Relaxed surfaces of W7Mo (R-3m)

Miller indices refer to the conventional cell with roughly a = 9.0 Å, c = 11.0 Å. A slab's termination, or an adsorbate's site, needn't be the most stable one. Unless it was free, the lattice is the bulk crystal's, which may come from another functional.

A (01-12) slab (4 Mo and 28 W atoms), relaxed in r2SCAN:
32
Lattice="6.3332 0 0 0 8.9563 0 0 0 21.4604" pbc="T T F"
W 2.376 0 7.443
W 5.54 0 7.449
W 0.786 2.233 7.442
W 3.964 2.237 7.441
Mo 2.375 4.478 7.422
W 5.542 4.478 7.447
W 0.786 6.723 7.442
W 3.964 6.719 7.441
W 0.792 0 9.607
Mo 3.958 0 9.607
W 2.377 2.24 9.602
W 5.539 2.238 9.607
W 0.792 4.478 9.598
W 3.958 4.478 9.6
W 2.377 6.716 9.602
W 5.539 6.718 9.607
Mo 2.375 0 11.854
W 5.541 0 11.853
W 0.794 2.238 11.853
W 3.956 2.24 11.858
W 2.375 4.478 11.86
W 5.541 4.478 11.863
W 0.794 6.718 11.853
W 3.956 6.716 11.858
W 0.793 0 14.011
W 3.957 0 14.018
W 2.369 2.237 14.019
W 5.547 2.233 14.018
W 0.791 4.478 14.014
Mo 3.958 4.478 14.038
W 2.369 6.719 14.019
W 5.547 6.723 14.018

A (01-12) slab with H added as an adsorbate (1 H, 4 Mo and 28 W atoms), relaxed in r2SCAN with the first 16 atoms held:
33
Lattice="6.3332 0 0 0 8.9563 0 0 0 21.4604" pbc="T T F"
W 2.376 0 6.193
W 5.54 0 6.199
W 0.786 2.233 6.192
W 3.964 2.237 6.191
Mo 2.375 4.478 6.172
W 5.542 4.478 6.197
W 0.786 6.723 6.192
W 3.964 6.719 6.191
W 0.792 4.478 8.348
W 0.792 0 8.357
Mo 3.958 0 8.357
W 2.377 2.24 8.352
W 5.539 2.238 8.357
W 3.958 4.478 8.35
W 2.377 6.716 8.352
W 5.539 6.718 8.357
Mo 2.376 0.001 10.593
W 5.541 -0.001 10.596
W 0.791 2.237 10.6
W 3.957 2.238 10.603
W 2.375 4.477 10.608
W 5.539 4.472 10.604
W 0.795 6.72 10.602
W 3.955 6.717 10.607
W 2.374 2.201 12.758
W 5.546 2.236 12.766
W 0.783 4.462 12.776
Mo 3.982 4.459 12.796
W 2.368 6.742 12.771
W 5.545 6.733 12.761
W 3.96 8.948 12.765
W 0.792 8.951 12.761
H 2.338 5.146 13.828

A (01-12) slab with H added as an adsorbate (1 H, 4 Mo and 28 W atoms), relaxed in r2SCAN with the first 16 atoms held:
33
Lattice="6.3332 0 0 0 8.9563 0 0 0 21.4604" pbc="T T F"
W 2.376 0 6.193
W 5.54 0 6.199
W 0.786 2.233 6.192
W 3.964 2.237 6.191
Mo 2.375 4.478 6.172
W 5.542 4.478 6.197
W 0.786 6.723 6.192
W 3.964 6.719 6.191
W 0.792 4.478 8.348
W 0.792 0 8.357
Mo 3.958 0 8.357
W 2.377 2.24 8.352
W 5.539 2.238 8.357
W 3.958 4.478 8.35
W 2.377 6.716 8.352
W 5.539 6.718 8.357
Mo 2.377 0 10.601
W 5.539 -0.001 10.602
W 0.792 2.245 10.596
W 3.956 2.242 10.607
W 2.374 4.481 10.607
W 5.543 4.481 10.608
W 0.793 6.72 10.596
W 3.956 6.717 10.6
W 5.569 2.249 12.777
W 2.35 2.25 12.778
W 0.791 4.478 12.761
Mo 3.958 4.519 12.777
W 2.37 6.729 12.767
W 5.546 6.732 12.765
W 0.793 8.944 12.757
W 3.958 8.94 12.771
H 3.959 1.598 13.828

A (11-20) slab (4 Mo and 28 W atoms), relaxed in r2SCAN with the first 16 atoms held:
32
Lattice="6.3332 0 0 0.0003 8.9565 0 0 0 21.4588" pbc="T T F"
W 2.376 1.122 6.195
W 5.54 1.116 6.196
W 0.791 3.356 6.195
W 3.959 3.361 6.193
W 2.374 5.596 6.193
W 5.542 5.601 6.195
W 0.793 7.841 6.196
W 3.957 7.835 6.195
W 0.793 1.118 8.361
Mo 3.958 1.119 8.361
W 2.376 3.357 8.361
W 5.541 3.357 8.361
W 0.793 5.599 8.361
W 3.957 5.599 8.361
Mo 2.376 7.838 8.361
W 5.541 7.838 8.361
W 2.376 1.121 10.611
W 5.541 1.12 10.607
W 0.793 3.359 10.615
W 3.957 3.36 10.619
W 2.376 5.596 10.619
W 5.541 5.598 10.615
W 0.792 7.837 10.607
W 3.958 7.835 10.611
W 0.787 1.118 12.768
W 3.965 1.116 12.773
Mo 2.367 3.352 12.792
W 5.545 3.358 12.767
W 0.788 5.599 12.767
Mo 3.967 5.605 12.792
W 2.368 7.84 12.773
W 5.547 7.838 12.768

A (11-20) slab with H added as an adsorbate (1 H, 4 Mo and 28 W atoms), relaxed in r2SCAN with the first 16 atoms held:
33
Lattice="6.3332 0 0 0.0003 8.9565 0 0 0 21.4588" pbc="T T F"
W 2.376 1.122 6.195
W 5.54 1.116 6.196
W 0.791 3.356 6.195
W 3.959 3.361 6.193
W 2.374 5.596 6.193
W 5.542 5.601 6.195
W 0.793 7.841 6.196
W 3.957 7.835 6.195
W 0.793 1.118 8.361
Mo 3.958 1.119 8.361
W 2.376 3.357 8.361
W 5.541 3.357 8.361
W 0.793 5.599 8.361
W 3.957 5.599 8.361
Mo 2.376 7.838 8.361
W 5.541 7.838 8.361
W 2.375 1.12 10.606
W 5.543 1.118 10.604
W 0.793 3.35 10.606
W 3.958 3.361 10.618
W 2.377 5.596 10.617
W 5.541 5.599 10.614
W 0.793 7.837 10.599
W 3.957 7.834 10.6
W 0.788 1.117 12.766
W 3.96 1.077 12.76
Mo 2.35 3.335 12.801
W 5.55 3.34 12.782
W 0.79 5.608 12.758
Mo 3.966 5.629 12.795
W 2.367 7.829 12.768
W 5.546 7.831 12.765
H 3.995 3.997 13.832

A (11-20) slab with H added as an adsorbate (1 H, 4 Mo and 28 W atoms), relaxed in r2SCAN with the first 16 atoms held:
33
Lattice="6.3332 0 0 0.0003 8.9565 0 0 0 21.4588" pbc="T T F"
W 0.787 1.119 6.201
W 3.965 1.117 6.196
Mo 2.367 3.353 6.182
W 5.545 3.359 6.204
W 0.789 5.598 6.204
Mo 3.967 5.603 6.182
W 2.369 7.839 6.196
W 5.547 7.837 6.201
W 2.376 1.12 8.361
W 5.541 1.12 8.36
W 0.793 3.359 8.358
W 3.957 3.359 8.358
W 2.376 5.598 8.358
W 5.541 5.598 8.358
W 0.793 7.837 8.36
W 3.957 7.837 8.361
W 0.794 1.118 10.61
Mo 3.956 1.118 10.61
W 2.377 3.355 10.602
W 5.54 3.356 10.604
W 0.791 5.597 10.608
W 3.959 5.597 10.606
Mo 2.377 7.838 10.609
W 5.541 7.83 10.607
W 2.374 1.138 12.779
W 5.54 1.126 12.767
W 0.79 3.347 12.772
W 3.959 3.349 12.774
W 2.374 5.564 12.764
W 5.541 5.6 12.774
W 0.773 7.821 12.786
W 3.975 7.819 12.786
H 2.374 8.497 13.835

A (01-12) slab with N added as an adsorbate (4 Mo, 1 N and 28 W atoms), relaxed in r2SCAN with the first 16 atoms held:
33
Lattice="6.3332 0 0 0 8.9563 0 0 0 21.4604" pbc="T T F"
W 2.376 0 6.193
W 5.54 0 6.199
W 0.786 2.233 6.192
W 3.964 2.237 6.191
Mo 2.375 4.478 6.172
W 5.542 4.478 6.197
W 0.786 6.723 6.192
W 3.964 6.719 6.191
W 0.792 4.478 8.348
W 0.792 0 8.357
Mo 3.958 0 8.357
W 2.377 2.24 8.352
W 5.539 2.238 8.357
W 3.958 4.478 8.35
W 2.377 6.716 8.352
W 5.539 6.718 8.357
W 0.793 6.714 10.549
W 0.793 2.238 10.593
W 3.956 2.24 10.601
W 2.372 4.485 10.621
W 5.544 4.486 10.622
W 3.956 6.712 10.599
Mo 2.375 8.947 10.612
W 5.538 8.949 10.611
W 0.795 8.952 12.729
W 3.959 0.03 12.811
W 2.393 2.248 12.76
W 5.525 2.244 12.758
Mo 3.958 4.408 12.826
W 0.792 4.477 12.763
W 2.36 6.723 12.815
W 5.561 6.726 12.813
N 3.961 7.032 13.892

A (01-12) slab with N added as an adsorbate (4 Mo, 1 N and 28 W atoms), relaxed in r2SCAN with the first 16 atoms held:
33
Lattice="6.3332 0 0 0 8.9563 0 0 0 21.4604" pbc="T T F"
W 2.376 0 6.193
W 5.54 0 6.199
W 0.786 2.233 6.192
W 3.964 2.237 6.191
Mo 2.375 4.478 6.172
W 5.542 4.478 6.197
W 0.786 6.723 6.192
W 3.964 6.719 6.191
W 0.792 4.478 8.348
W 0.792 0 8.357
Mo 3.958 0 8.357
W 2.377 2.24 8.352
W 5.539 2.238 8.357
W 3.958 4.478 8.35
W 2.377 6.716 8.352
W 5.539 6.718 8.357
Mo 2.377 0 10.539
W 5.541 0 10.587
W 0.792 2.229 10.614
W 3.958 2.233 10.617
W 2.375 4.478 10.601
W 5.542 4.478 10.612
W 0.792 6.727 10.614
W 3.958 6.723 10.617
W 0.826 0 12.796
W 3.924 0 12.794
W 2.371 2.246 12.753
W 5.544 2.253 12.81
W 0.766 4.478 12.755
Mo 3.985 4.478 12.775
W 2.371 6.71 12.753
W 5.544 6.703 12.81
N 5.541 0 13.877

A (01-12) slab with N added as an adsorbate (4 Mo, 1 N and 28 W atoms), relaxed in r2SCAN with the first 16 atoms held:
33
Lattice="6.3332 0 0 0 8.9563 0 0 0 21.4604" pbc="T T F"
W 2.376 0 6.193
W 5.54 0 6.199
W 0.786 2.233 6.192
W 3.964 2.237 6.191
Mo 2.375 4.478 6.172
W 5.542 4.478 6.197
W 0.786 6.723 6.192
W 3.964 6.719 6.191
W 0.792 4.478 8.348
W 0.792 0 8.357
Mo 3.958 0 8.357
W 2.377 2.24 8.352
W 5.539 2.238 8.357
W 3.958 4.478 8.35
W 2.377 6.716 8.352
W 5.539 6.718 8.357
W 5.539 0 10.54
Mo 2.374 0 10.585
W 0.795 2.229 10.615
W 3.955 2.232 10.618
W 2.375 4.478 10.611
W 5.541 4.478 10.603
W 0.795 6.728 10.615
W 3.955 6.725 10.618
W 0.746 0 12.799
W 4.003 0 12.797
W 2.371 2.247 12.815
W 5.544 2.246 12.754
W 0.819 4.478 12.755
Mo 3.928 4.478 12.775
W 2.371 6.709 12.815
W 5.544 6.71 12.754
N 2.375 0 13.865

A (01-12) slab with O added as an adsorbate (4 Mo, 1 O and 28 W atoms), relaxed in r2SCAN with the first 16 atoms held:
33
Lattice="6.3332 0 0 0 8.9563 0 0 0 21.4604" pbc="T T F"
W 2.376 0 6.193
W 5.54 0 6.199
W 0.786 2.233 6.192
W 3.964 2.237 6.191
Mo 2.375 4.478 6.172
W 5.542 4.478 6.197
W 0.786 6.723 6.192
W 3.964 6.719 6.191
W 0.792 4.478 8.348
W 0.792 0 8.357
Mo 3.958 0 8.357
W 2.377 2.24 8.352
W 5.539 2.238 8.357
W 3.958 4.478 8.35
W 2.377 6.716 8.352
W 5.539 6.718 8.357
W 0.793 2.233 10.59
W 3.956 2.239 10.587
W 2.37 4.48 10.615
W 5.546 4.481 10.617
W 0.792 6.702 10.579
W 3.955 6.713 10.617
Mo 2.377 8.941 10.608
W 5.539 8.943 10.606
W 0.794 8.947 12.727
W 3.955 0.039 12.783
W 2.369 2.22 12.76
W 5.545 2.214 12.759
Mo 3.957 4.355 12.774
W 0.791 4.499 12.762
W 2.358 6.704 12.824
W 5.559 6.706 12.822
O 3.959 7.287 13.963

A (01-12) slab with O added as an adsorbate (4 Mo, 1 O and 28 W atoms), relaxed in r2SCAN with the first 16 atoms held:
33
Lattice="6.3332 0 0 0 8.9563 0 0 0 21.4604" pbc="T T F"
W 2.376 0 6.193
W 5.54 0 6.199
W 0.786 2.233 6.192
W 3.964 2.237 6.191
Mo 2.375 4.478 6.172
W 5.542 4.478 6.197
W 0.786 6.723 6.192
W 3.964 6.719 6.191
W 0.792 4.478 8.348
W 0.792 0 8.357
Mo 3.958 0 8.357
W 2.377 2.24 8.352
W 5.539 2.238 8.357
W 3.958 4.478 8.35
W 2.377 6.716 8.352
W 5.539 6.718 8.357
Mo 2.369 0.005 10.61
W 5.546 0.004 10.609
W 0.794 2.223 10.58
W 3.957 2.24 10.618
W 2.375 4.466 10.612
W 5.542 4.466 10.614
W 0.794 6.714 10.591
W 3.956 6.714 10.584
W 0.791 4.467 12.732
W 3.956 8.839 12.743
W 0.791 0.022 12.766
W 2.37 2.225 12.835
W 5.542 2.219 12.832
Mo 3.956 4.526 12.8
W 2.369 6.695 12.759
W 5.545 6.696 12.759
O 3.961 2.796 13.974

A (01-12) slab with O added as an adsorbate (4 Mo, 1 O and 28 W atoms), relaxed in r2SCAN with the first 16 atoms held:
33
Lattice="6.3332 0 0 0 8.9563 0 0 0 21.4604" pbc="T T F"
W 2.376 0 6.193
W 5.54 0 6.199
W 0.786 2.233 6.192
W 3.964 2.237 6.191
Mo 2.375 4.478 6.172
W 5.542 4.478 6.197
W 0.786 6.723 6.192
W 3.964 6.719 6.191
W 0.792 4.478 8.348
W 0.792 0 8.357
Mo 3.958 0 8.357
W 2.377 2.24 8.352
W 5.539 2.238 8.357
W 3.958 4.478 8.35
W 2.377 6.716 8.352
W 5.539 6.718 8.357
Mo 2.375 0.004 10.589
W 5.54 0 10.58
W 0.793 2.25 10.609
W 3.956 2.252 10.614
W 2.378 4.495 10.587
W 5.542 4.481 10.621
W 0.799 6.714 10.608
W 3.953 6.714 10.61
W 2.371 2.237 12.737
W 5.543 6.837 12.745
W 0.795 0.021 12.759
W 3.95 0.019 12.762
W 5.542 2.184 12.79
W 0.782 4.496 12.823
Mo 3.939 4.5 12.838
W 2.37 6.697 12.768
O 5.585 3.829 13.972

A (11-20) slab with N added as an adsorbate (4 Mo, 1 N and 28 W atoms), relaxed in r2SCAN with the first 16 atoms held:
33
Lattice="6.3332 0 0 0.0003 8.9565 0 0 0 21.4588" pbc="T T F"
W 2.376 1.122 6.195
W 5.54 1.116 6.196
W 0.791 3.356 6.195
W 3.959 3.361 6.193
W 2.374 5.596 6.193
W 5.542 5.601 6.195
W 0.793 7.841 6.196
W 3.957 7.835 6.195
W 0.793 1.118 8.361
Mo 3.958 1.119 8.361
W 2.376 3.357 8.361
W 5.541 3.357 8.361
W 0.793 5.599 8.361
W 3.957 5.599 8.361
Mo 2.376 7.838 8.361
W 5.541 7.838 8.361
W 2.376 1.124 10.604
W 5.539 1.124 10.553
W 0.789 3.35 10.627
W 3.961 3.354 10.629
W 2.374 5.597 10.609
W 5.541 5.598 10.604
W 0.795 7.844 10.615
W 3.957 7.84 10.618
W 5.547 7.842 12.734
W 0.781 1.11 12.817
W 3.972 1.11 12.815
Mo 2.37 3.449 12.82
W 5.546 3.354 12.768
W 0.804 5.587 12.762
Mo 3.944 5.59 12.786
W 2.375 7.796 12.818
N 2.377 0.748 13.893

A (11-20) slab with N added as an adsorbate (4 Mo, 1 N and 28 W atoms), relaxed in r2SCAN with the first 16 atoms held:
33
Lattice="6.3332 0 0 0.0003 8.9565 0 0 0 21.4588" pbc="T T F"
W 0.787 1.119 6.201
W 3.965 1.117 6.196
Mo 2.367 3.353 6.182
W 5.545 3.359 6.204
W 0.789 5.598 6.204
Mo 3.967 5.603 6.182
W 2.369 7.839 6.196
W 5.547 7.837 6.201
W 2.376 1.12 8.361
W 5.541 1.12 8.36
W 0.793 3.359 8.358
W 3.957 3.359 8.358
W 2.376 5.598 8.358
W 5.541 5.598 8.358
W 0.793 7.837 8.36
W 3.957 7.837 8.361
Mo 3.957 1.119 10.547
W 0.793 1.118 10.595
W 5.541 3.349 10.623
W 2.375 3.35 10.621
W 0.793 5.6 10.613
W 3.957 5.6 10.602
Mo 2.376 7.848 10.622
W 5.543 7.846 10.622
W 2.408 1.122 12.809
W 5.505 1.119 12.808
W 0.791 3.372 12.821
W 3.958 3.367 12.763
W 2.346 5.598 12.768
W 5.567 5.601 12.766
W 0.789 7.825 12.822
W 3.955 7.83 12.76
N 0.789 1.119 13.887

A (11-20) slab with O added as an adsorbate (4 Mo, 1 O and 28 W atoms), relaxed in r2SCAN with the first 16 atoms held:
33
Lattice="6.3332 0 0 0.0003 8.9565 0 0 0 21.4588" pbc="T T F"
W 2.376 1.122 6.195
W 5.54 1.116 6.196
W 0.791 3.356 6.195
W 3.959 3.361 6.193
W 2.374 5.596 6.193
W 5.542 5.601 6.195
W 0.793 7.841 6.196
W 3.957 7.835 6.195
W 0.793 1.118 8.361
Mo 3.958 1.119 8.361
W 2.376 3.357 8.361
W 5.541 3.357 8.361
W 0.793 5.599 8.361
W 3.957 5.599 8.361
Mo 2.376 7.838 8.361
W 5.541 7.838 8.361
W 2.377 1.119 10.589
W 5.541 1.111 10.594
W 0.786 3.359 10.621
W 3.961 3.36 10.624
W 2.374 5.59 10.626
W 5.538 5.579 10.589
W 0.794 7.822 10.61
W 3.956 7.821 10.614
W 5.545 7.828 12.735
W 0.788 1.097 12.762
W 3.965 1.097 12.764
Mo 2.374 3.227 12.779
W 5.546 3.378 12.766
W 0.788 5.585 12.824
Mo 3.993 5.584 12.841
W 2.373 7.879 12.793
O 2.338 6.2 13.967

A (11-20) slab with O added as an adsorbate (4 Mo, 1 O and 28 W atoms), relaxed in r2SCAN with the first 16 atoms held:
33
Lattice="6.3332 0 0 0.0003 8.9565 0 0 0 21.4588" pbc="T T F"
W 2.376 1.122 6.195
W 5.54 1.116 6.196
W 0.791 3.356 6.195
W 3.959 3.361 6.193
W 2.374 5.596 6.193
W 5.542 5.601 6.195
W 0.793 7.841 6.196
W 3.957 7.835 6.195
W 0.793 1.118 8.361
Mo 3.958 1.119 8.361
W 2.376 3.357 8.361
W 5.541 3.357 8.361
W 0.793 5.599 8.361
W 3.957 5.599 8.361
Mo 2.376 7.838 8.361
W 5.541 7.838 8.361
W 2.377 1.112 10.613
W 5.539 1.108 10.61
W 0.793 3.354 10.603
W 3.959 3.361 10.594
W 2.369 5.598 10.623
W 5.546 5.601 10.62
W 0.793 7.823 10.582
W 3.958 7.833 10.621
W 0.787 1.11 12.735
W 3.959 1.171 12.789
Mo 2.369 3.335 12.787
W 5.547 3.342 12.762
Mo 3.96 5.465 12.772
W 0.786 5.63 12.767
W 2.359 7.829 12.824
W 5.555 7.829 12.824
O 3.957 8.422 13.962

A (11-20) slab with O added as an adsorbate (4 Mo, 1 O and 28 W atoms), relaxed in r2SCAN with the first 16 atoms held:
33
Lattice="6.3332 0 0 0.0003 8.9565 0 0 0 21.4588" pbc="T T F"
W 2.376 1.122 6.195
W 5.54 1.116 6.196
W 0.791 3.356 6.195
W 3.959 3.361 6.193
W 2.374 5.596 6.193
W 5.542 5.601 6.195
W 0.793 7.841 6.196
W 3.957 7.835 6.195
W 0.793 1.118 8.361
Mo 3.958 1.119 8.361
W 2.376 3.357 8.361
W 5.541 3.357 8.361
W 0.793 5.599 8.361
W 3.957 5.599 8.361
Mo 2.376 7.838 8.361
W 5.541 7.838 8.361
W 2.372 1.122 10.615
W 5.548 1.122 10.614
W 0.797 3.341 10.591
W 3.959 3.358 10.627
W 2.376 5.583 10.623
W 5.542 5.583 10.619
W 0.792 7.831 10.594
W 3.957 7.832 10.586
W 3.958 0.998 12.747
W 0.787 5.59 12.736
W 0.787 1.136 12.769
W 5.529 3.342 12.835
Mo 3.959 5.648 12.809
W 2.365 7.815 12.765
W 5.543 7.811 12.762
Mo 2.357 3.336 12.852
O 3.998 3.947 13.98

A (01-12) slab (6 Mo and 42 W atoms), relaxed in r2SCAN:
48
Lattice="6.3332 0 0 0 8.9563 0 0 0 25.9387" pbc="T T F"
Mo 2.375 4.478 7.431
W 2.375 0 7.456
W 5.541 0 7.461
W 0.786 2.234 7.455
W 3.963 2.238 7.452
W 5.541 4.478 7.455
W 0.786 6.723 7.455
W 3.963 6.718 7.452
W 0.792 0 9.61
Mo 3.958 0 9.607
W 2.376 2.241 9.604
W 5.54 2.237 9.608
W 0.792 4.478 9.599
W 3.958 4.478 9.598
W 2.376 6.716 9.604
W 5.54 6.719 9.608
Mo 2.376 0 11.848
W 0.793 2.238 11.85
W 2.375 4.478 11.85
W 0.793 6.718 11.85
W 5.54 0 11.852
W 3.957 2.239 11.85
W 5.541 4.478 11.851
W 3.957 6.718 11.85
W 0.792 0 14.087
W 3.958 0 14.089
W 2.376 2.239 14.089
W 5.54 2.24 14.089
W 0.792 4.478 14.087
Mo 3.957 4.478 14.091
W 2.376 6.717 14.089
W 5.54 6.717 14.089
W 2.375 0 16.341
W 5.541 0 16.34
W 0.793 2.241 16.331
W 3.957 2.238 16.335
Mo 2.375 4.478 16.331
W 5.541 4.478 16.329
W 0.793 6.715 16.331
W 3.957 6.719 16.335
W 0.791 0 18.484
Mo 3.958 0 18.507
W 2.369 2.24 18.487
W 5.547 2.244 18.484
W 0.792 4.478 18.478
W 3.958 4.478 18.483
W 2.369 6.716 18.487
W 5.547 6.712 18.484

A (11-20) slab (6 Mo and 42 W atoms), relaxed in r2SCAN with the first 16 atoms held:
48
Lattice="6.3332 0 0 0.0003 8.9565 0 0 0 25.9369" pbc="T T F"
W 2.376 1.12 11.848
W 5.541 1.12 11.848
W 0.793 7.837 11.848
W 3.957 7.837 11.848
W 0.793 3.359 11.851
W 3.957 3.359 11.851
W 2.376 5.598 11.851
W 5.541 5.598 11.851
W 0.793 1.121 14.089
W 3.957 1.121 14.089
Mo 2.375 3.359 14.089
W 5.541 3.36 14.089
W 0.793 5.596 14.089
Mo 3.958 5.597 14.089
W 2.376 7.836 14.089
W 5.541 7.836 14.089
W 0.792 3.357 7.449
W 3.959 3.36 7.447
W 2.375 5.597 7.447
W 5.542 5.6 7.449
W 2.375 1.121 7.451
W 5.542 1.118 7.452
W 0.792 7.839 7.452
W 3.958 7.836 7.451
W 0.793 1.118 9.605
Mo 3.958 1.118 9.603
W 2.376 3.357 9.604
W 5.54 3.357 9.605
W 0.793 5.599 9.605
W 3.957 5.599 9.604
Mo 2.376 7.838 9.603
W 5.54 7.838 9.605
W 2.375 1.117 16.341
W 5.542 1.12 16.338
W 0.793 3.359 16.328
W 3.957 3.356 16.331
W 2.377 5.601 16.331
W 5.541 5.597 16.328
W 0.792 7.837 16.338
W 3.958 7.84 16.341
W 0.788 1.121 18.481
Mo 3.966 1.126 18.503
W 2.368 3.362 18.484
W 5.546 3.36 18.478
W 0.788 5.596 18.478
W 3.965 5.594 18.484
Mo 2.367 7.831 18.503
W 5.545 7.836 18.481

A (12-32) slab (8 Mo and 56 W atoms), relaxed in r2SCAN:
64
Lattice="8.9565 0 0 0.0002 10.9693 0 0 0 23.7927" pbc="T T F"
Mo 7.838 4.959 7.537
W 7.828 7.706 7.549
W 3.356 10.423 7.547
W 3.362 2.198 7.57
W 7.834 2.193 7.556
W 3.356 4.948 7.561
W 3.367 7.694 7.551
W 7.84 10.431 7.555
W 1.119 0.432 8.648
W 5.598 0.434 8.643
Mo 1.116 5.916 8.642
W 5.602 5.918 8.647
W 1.119 8.657 8.644
W 5.599 8.664 8.65
W 1.12 3.171 8.653
W 5.598 3.181 8.652
W 7.838 4.145 9.943
Mo 3.361 1.402 9.952
W 7.834 1.402 9.957
W 3.358 4.144 9.96
W 3.36 6.885 9.956
W 7.836 6.884 9.952
W 3.358 9.629 9.955
W 7.838 9.627 9.96
W 1.122 2.294 11.221
Mo 5.597 2.294 11.221
W 1.118 5.038 11.22
W 5.599 5.036 11.226
W 1.119 7.778 11.224
W 5.599 7.778 11.231
W 1.12 10.523 11.223
W 5.598 10.524 11.225
W 3.358 0.446 12.569
W 7.838 0.445 12.568
W 3.36 3.191 12.569
W 7.836 3.191 12.562
W 3.36 5.931 12.573
W 7.836 5.933 12.566
W 3.357 8.675 12.571
Mo 7.839 8.676 12.571
W 1.12 1.34 13.837
W 5.597 1.342 13.832
W 1.119 4.084 13.837
W 5.599 4.085 13.841
W 1.12 6.825 13.833
W 5.598 6.825 13.85
Mo 1.118 9.568 13.841
W 5.601 9.568 13.835
W 3.359 2.312 15.149
W 7.837 2.305 15.143
W 7.833 5.052 15.146
W 3.359 7.798 15.14
W 7.837 7.789 15.14
W 3.359 10.537 15.144
W 7.837 10.535 15.149
Mo 3.363 5.053 15.151
W 1.123 0.546 16.246
W 5.595 0.539 16.238
W 1.111 3.275 16.242
W 5.607 3.264 16.243
W 1.122 6.021 16.232
W 1.117 8.771 16.223
W 5.601 8.776 16.237
Mo 5.597 6.01 16.256

A (0001) slab (6 Mo and 42 W atoms), relaxed in r2SCAN:
48
Lattice="8.9563 0 0 -4.4782 7.7564 0 0 0 24.7966" pbc="T T F"
W 2.247 1.297 7.645
W 6.71 1.297 7.645
Mo 0 5.171 7.628
W 4.478 5.162 7.645
W 0 2.584 8.372
W 4.478 2.585 8.38
W -2.24 6.464 8.372
W 2.24 6.464 8.372
W 0 0 9.088
W 4.478 0.005 9.077
W 2.243 3.876 9.077
W 6.713 3.876 9.077
W 2.24 1.293 10.133
W 6.717 1.293 10.133
Mo 0 5.171 10.098
W 4.478 5.17 10.133
W 0 2.591 10.991
Mo 4.478 2.585 10.999
W -2.234 6.461 10.991
W 2.234 6.461 10.991
W 0 0 11.939
W -2.238 3.879 11.927
W 2.238 3.879 11.927
W 0 7.755 11.927
W 2.238 1.292 12.869
W 6.719 1.292 12.869
W 0 5.171 12.858
W 4.478 5.173 12.869
W 0 2.58 13.806
Mo 4.478 2.585 13.798
W -2.244 6.467 13.806
W 2.244 6.467 13.806
Mo 0 0 14.698
W 4.478 0.001 14.664
W -2.24 3.878 14.664
W 2.24 3.878 14.664
W 2.243 1.295 15.719
W 6.713 1.295 15.719
W 0 5.171 15.709
W 4.478 5.166 15.719
W 0 2.587 16.425
W 4.478 2.585 16.417
W -2.238 6.463 16.425
W 2.238 6.463 16.425
Mo 0 0 17.169
W 4.478 0.009 17.151
W 2.247 3.874 17.151
W 6.71 3.874 17.151

A (10-10) slab (8 Mo and 56 W atoms), relaxed in r2SCAN with the first 32 atoms held:
64
Lattice="8.9563 0 0 0 10.9696 0 0 0 23.7918" pbc="T T F"
W 2.241 1.371 9.955
W 6.716 1.371 9.955
W 2.24 4.113 9.956
W 6.716 4.113 9.956
W 2.238 6.857 9.957
W 6.719 6.857 9.957
W 2.238 9.599 9.957
W 6.719 9.599 9.957
W 0 2.284 11.249
W 4.478 2.286 11.247
W 0 5.029 11.249
Mo 0 7.771 11.249
Mo 0 10.512 11.249
W 4.478 10.513 11.248
W 4.478 5.027 11.251
W 4.478 7.77 11.251
W 2.238 0.456 12.541
W 6.719 0.456 12.541
W 2.24 3.2 12.543
W 6.716 3.2 12.543
W 2.241 5.942 12.543
W 6.716 5.942 12.543
W 2.238 8.684 12.541
W 6.719 8.684 12.541
W 0 1.371 13.836
W 4.478 1.373 13.835
W 0 4.113 13.836
Mo 4.478 4.114 13.835
W 0 6.857 13.833
Mo 4.478 6.855 13.835
W 0 9.599 13.833
W 4.478 9.597 13.835
W 2.235 2.188 7.557
W 6.722 2.188 7.557
W 2.234 4.928 7.553
W 6.722 4.928 7.553
W 2.24 7.667 7.556
W 6.716 7.667 7.556
W 2.239 10.411 7.56
W 6.718 10.411 7.56
Mo 4.478 3.147 8.649
W 0 0.415 8.654
Mo 4.478 0.403 8.652
W 0 3.153 8.656
W 0 5.899 8.654
W 4.478 5.89 8.657
W 0 8.645 8.652
W 4.478 8.634 8.66
W 2.234 2.334 15.125
W 6.722 2.334 15.125
W 2.239 5.076 15.125
W 6.717 5.076 15.125
W 2.238 7.816 15.134
W 6.718 7.816 15.134
W 2.235 10.558 15.132
W 6.722 10.558 15.132
Mo 0 0.537 16.247
W 4.478 0.564 16.231
Mo 0 3.311 16.243
W 4.478 3.314 16.213
W 0 6.057 16.229
W 4.478 6.064 16.221
W 0 8.778 16.232
W 4.478 8.797 16.238

A (10-14) slab (8 Mo and 56 W atoms), relaxed in r2SCAN with the first 32 atoms held:
64
Lattice="8.9563 0 0 0 10.9693 0 0 0 23.7918" pbc="T T F"
W 2.238 1.372 9.956
W 6.719 1.372 9.956
W 2.241 4.114 9.956
W 6.716 4.114 9.956
W 2.241 6.855 9.957
W 6.716 6.855 9.957
W 2.238 9.598 9.957
W 6.719 9.598 9.957
W 0 0.455 11.249
W 0 3.199 11.248
W 4.478 3.201 11.249
W 0 5.944 11.249
Mo 4.478 5.942 11.249
Mo 0 8.684 11.25
W 4.478 8.683 11.249
W 4.478 0.458 11.251
W 2.24 2.285 12.543
W 6.716 2.285 12.543
W 2.24 5.028 12.541
W 6.716 5.028 12.541
W 2.238 7.771 12.541
W 6.719 7.771 12.541
W 2.238 10.512 12.543
W 6.719 10.512 12.543
W 0 1.37 13.835
Mo 4.478 1.372 13.835
W 0 4.114 13.836
W 4.478 4.112 13.835
W 0 6.858 13.835
W 4.478 6.855 13.833
Mo 0 9.598 13.834
W 4.478 9.6 13.835
W 2.25 0.556 7.553
W 6.706 0.556 7.553
W 2.228 3.297 7.557
W 6.728 3.297 7.557
W 2.245 6.043 7.56
W 6.711 6.043 7.56
W 2.233 8.787 7.556
W 6.724 8.787 7.556
Mo 4.478 5.07 8.65
Mo 0 2.332 8.653
W 4.478 2.338 8.652
W 0 5.079 8.655
W 0 7.811 8.658
W 4.478 7.818 8.653
W 0 10.562 8.65
W 4.478 10.558 8.66
W 2.241 0.409 15.126
W 6.716 0.409 15.126
W 2.241 3.152 15.125
W 6.715 3.152 15.125
W 2.236 5.896 15.133
W 6.72 5.896 15.133
W 2.238 8.638 15.134
W 6.718 8.638 15.134
W 0 2.167 16.228
Mo 4.478 2.183 16.231
Mo 0 4.935 16.248
W 4.478 4.931 16.231
W 0 7.667 16.239
W 4.478 7.666 16.233
W 0 10.399 16.215
W 4.478 10.389 16.236
